Relaxed surfaces of DyIr3B2 (P6/mmm)

Miller indices refer to the conventional cell with roughly a = 5.4 Å, c = 3.1 Å. A slab's termination, or an adsorbate's site, needn't be the most stable one. Unless it was free, the lattice is the bulk crystal's, which may come from another functional.

A (10-10) slab (4 B, 2 Dy and 6 Ir atoms), relaxed in r2SCAN with the first 6 atoms held:
12
Lattice="3.1193 0 0 0 5.4399 0 0 0 23.1919" pbc="T T F"
B 0 0 6.884
Ir 1.56 1.334 7.235
Ir 1.56 4.106 7.235
B 0 2.72 7.977
Dy 0 0 9.561
Ir 1.56 2.72 9.561
B 0 2.72 11.181
Ir 1.56 1.353 11.89
Ir 1.56 4.087 11.89
B 0 0 12.946
Dy 0 2.72 14.058
Ir 1.56 0 14.295

A (10-10) slab with C added as an adsorbate (8 B, 1 C, 4 Dy and 12 Ir atoms), relaxed in r2SCAN with the first 12 atoms held:
25
Lattice="-6.2386 0 0 -3.1193 -5.4399 0 0 0 23.1919" pbc="T T F"
B -3.119 0 6.884
B 0 0 6.884
Ir -7.798 -4.106 7.235
Ir -4.679 -4.106 7.235
Ir -4.679 -1.334 7.235
Ir -1.56 -1.334 7.235
B -6.239 -2.72 7.977
B -3.119 -2.72 7.977
Ir -4.679 -2.72 9.561
Ir -1.56 -2.72 9.561
Dy -3.119 0 9.561
Dy 0 0 9.561
B -3.119 -2.768 11.112
B -6.239 -2.668 11.112
Ir -7.772 -4.084 11.916
Ir -4.705 -4.084 11.916
Ir -4.638 -1.365 11.923
Ir -1.6 -1.365 11.923
B -6.239 -0.005 12.628
B -6.239 -5.435 12.79
Dy -6.239 -2.884 14.052
Dy -3.119 -2.555 14.083
Ir -4.814 -0.008 14.303
Ir -1.424 -0.008 14.303
C -3.119 -5.378 15.514

A (10-10) slab with O added as an adsorbate (8 B, 4 Dy, 12 Ir and 1 O atoms), relaxed in r2SCAN with the first 12 atoms held:
25
Lattice="-6.2386 0 0 -3.1193 -5.4399 0 0 0 23.1919" pbc="T T F"
B -3.119 0 6.884
B 0 0 6.884
Ir -7.798 -4.106 7.235
Ir -4.679 -4.106 7.235
Ir -4.679 -1.334 7.235
Ir -1.56 -1.334 7.235
B -6.239 -2.72 7.977
B -3.119 -2.72 7.977
Ir -4.679 -2.72 9.561
Ir -1.56 -2.72 9.561
Dy -3.119 0 9.561
Dy 0 0 9.561
B -6.232 -2.693 11.211
B -3.126 -2.693 11.211
Ir -7.798 -4.074 11.89
Ir -4.679 -4.08 11.9
Ir -4.679 -1.33 11.858
Ir -1.56 -1.335 11.861
B -6.228 -5.381 12.947
B -3.13 -5.381 12.947
Dy -6.229 -2.716 14.177
Dy -3.128 -2.716 14.177
Ir -4.679 -0.084 14.267
Ir -1.56 -0.043 14.288
O -1.56 -1.886 15.325

A (10-10) slab with O added as an adsorbate (8 B, 4 Dy, 12 Ir and 1 O atoms), relaxed in r2SCAN with the first 12 atoms held:
25
Lattice="-6.2386 0 0 -3.1193 -5.4399 0 0 0 23.1919" pbc="T T F"
B -3.119 0 6.884
B 0 0 6.884
Ir -7.798 -4.106 7.235
Ir -4.679 -4.106 7.235
Ir -4.679 -1.334 7.235
Ir -1.56 -1.334 7.235
B -6.239 -2.72 7.977
B -3.119 -2.72 7.977
Ir -4.679 -2.72 9.561
Ir -1.56 -2.72 9.561
Dy -3.119 0 9.561
Dy 0 0 9.561
B -6.233 -2.72 11.218
B -3.125 -2.72 11.218
Ir -7.798 -4.093 11.876
Ir -4.679 -4.105 11.859
Ir -4.679 -1.335 11.859
Ir -1.56 -1.347 11.876
B -3.119 0 12.95
B 0 0 12.95
Dy -6.215 -2.72 14.18
Dy -3.143 -2.72 14.18
Ir -4.679 -5.371 14.284
Ir -4.679 -0.069 14.284
O -1.56 -2.72 15.444
